Relaxed structures: InAs/Al0.625Ga0.375As0.5Sb0.5 on InP(110)

Each layer is strained to the substrate's lattice, and an alloy is one quasirandom cell.

A superlattice of the two layers (Al20As48Ga12In32Sb16), relaxed in r2SCAN:
128
Lattice="8.3226 0 0 0 11.77 0 0 0 34.395" pbc="T T T"
As 6.264 4.265 1.022
As 2.062 10.217 1.03
As 6.258 10.213 1.045
In 8.314 0.028 1.055
As 2.057 4.265 1.075
In 4.162 5.802 1.123
In 8.32 5.846 1.133
In 4.166 11.735 1.166
In 2.075 8.781 3.242
As 0.001 1.351 3.312
In 2.073 2.899 3.31
In 6.247 2.89 3.266
As 0.002 7.232 3.341
As 4.156 7.228 3.315
In 6.244 8.768 3.253
As 4.158 1.364 3.363
As 2.081 4.303 5.521
As 6.238 4.298 5.486
In 4.162 5.847 5.539
As 2.083 10.167 5.478
As 6.236 10.161 5.489
In 8.318 11.7 5.514
In 8.319 5.837 5.557
In 4.162 11.71 5.553
As 8.318 1.34 7.725
In 2.077 2.882 7.719
In 6.242 2.888 7.696
As 4.161 7.246 7.745
In 2.077 8.781 7.703
In 6.242 8.786 7.724
As 4.162 1.346 7.759
As 8.319 7.242 7.762
As 2.077 4.292 9.927
As 6.243 4.29 9.911
In 4.161 5.828 9.946
As 2.077 10.185 9.917
In 8.32 5.834 9.974
As 6.242 10.178 9.95
In 4.162 11.721 9.979
In 8.319 11.725 9.954
In 2.078 2.9 12.139
In 6.243 2.888 12.118
In 2.076 8.777 12.121
As 0.002 1.351 12.175
As 4.158 1.353 12.195
As 0.002 7.227 12.198
As 4.156 7.235 12.154
In 6.243 8.767 12.162
As 2.082 4.301 14.35
As 6.241 4.304 14.317
As 2.083 10.183 14.325
In 4.166 5.85 14.376
In 8.318 5.846 14.439
As 6.239 10.168 14.38
In 4.168 11.72 14.419
In 8.315 11.706 14.39
In 2.069 2.854 16.523
In 6.249 2.901 16.508
In 2.077 8.804 16.54
As 8.299 1.32 16.625
As 4.184 7.287 16.575
As 4.182 1.332 16.657
As 8.307 7.273 16.663
In 6.253 8.875 16.661
Al 4.162 6.016 18.639
Ga 4.259 0.081 18.778
Al 8.225 0.127 18.765
Sb 2.064 4.47 18.773
Sb 6.256 4.474 18.804
Ga 8.32 6.06 18.79
Sb 2.069 10.411 18.812
As 6.268 10.429 18.823
As 4.196 1.493 20.809
As 8.294 1.499 20.837
Ga 2.082 2.822 20.817
Sb 4.191 7.495 20.817
As 8.276 7.495 20.82
Al 6.248 2.907 20.933
Al 6.341 9.028 20.861
Al 1.965 8.905 20.973
Al 8.209 5.96 22.758
Al 4.165 11.763 22.771
Ga 8.314 0.104 22.895
Sb 2.053 4.433 22.873
As 6.295 4.415 22.876
Al 4.298 5.834 22.862
As 6.275 10.446 22.892
As 2.045 10.453 22.882
Ga 6.348 3.022 24.911
Sb 4.204 7.491 24.916
Sb 8.294 7.478 24.941
Al 2.08 9.031 24.88
Sb 4.185 1.511 24.953
As 8.282 1.5 24.963
Ga 1.959 2.922 25
Al 6.257 9.136 25
Al 8.225 0.185 27.08
Sb 2.043 4.436 27.133
Sb 6.28 4.445 27.13
Al 4.161 5.984 27.066
Sb 2.061 10.425 27.131
As 6.286 10.443 27.114
Ga 4.269 0.089 27.169
Ga -0.001 6.074 27.171
As 4.199 1.492 29.188
As 8.293 1.497 29.185
Ga 2.08 2.813 29.201
Sb 4.193 7.497 29.21
As 8.277 7.499 29.183
Al 6.349 9.035 29.168
Al 6.252 2.906 29.3
Al 1.961 8.918 29.317
Al 8.21 5.954 31.098
Al 4.162 11.753 31.124
Ga 8.32 0.1 31.232
Al 4.291 5.829 31.243
As 6.276 10.439 31.219
Sb 2.049 4.438 31.252
As 6.293 4.414 31.257
As 2.046 10.44 31.262
Sb 4.169 1.53 33.267
As 8.306 1.532 33.269
Ga 6.338 3.008 33.309
Sb 4.176 7.466 33.292
Sb 8.307 7.463 33.254
Al 2.076 9.029 33.288
Al 6.246 9.058 33.287
Ga 1.976 2.952 33.408
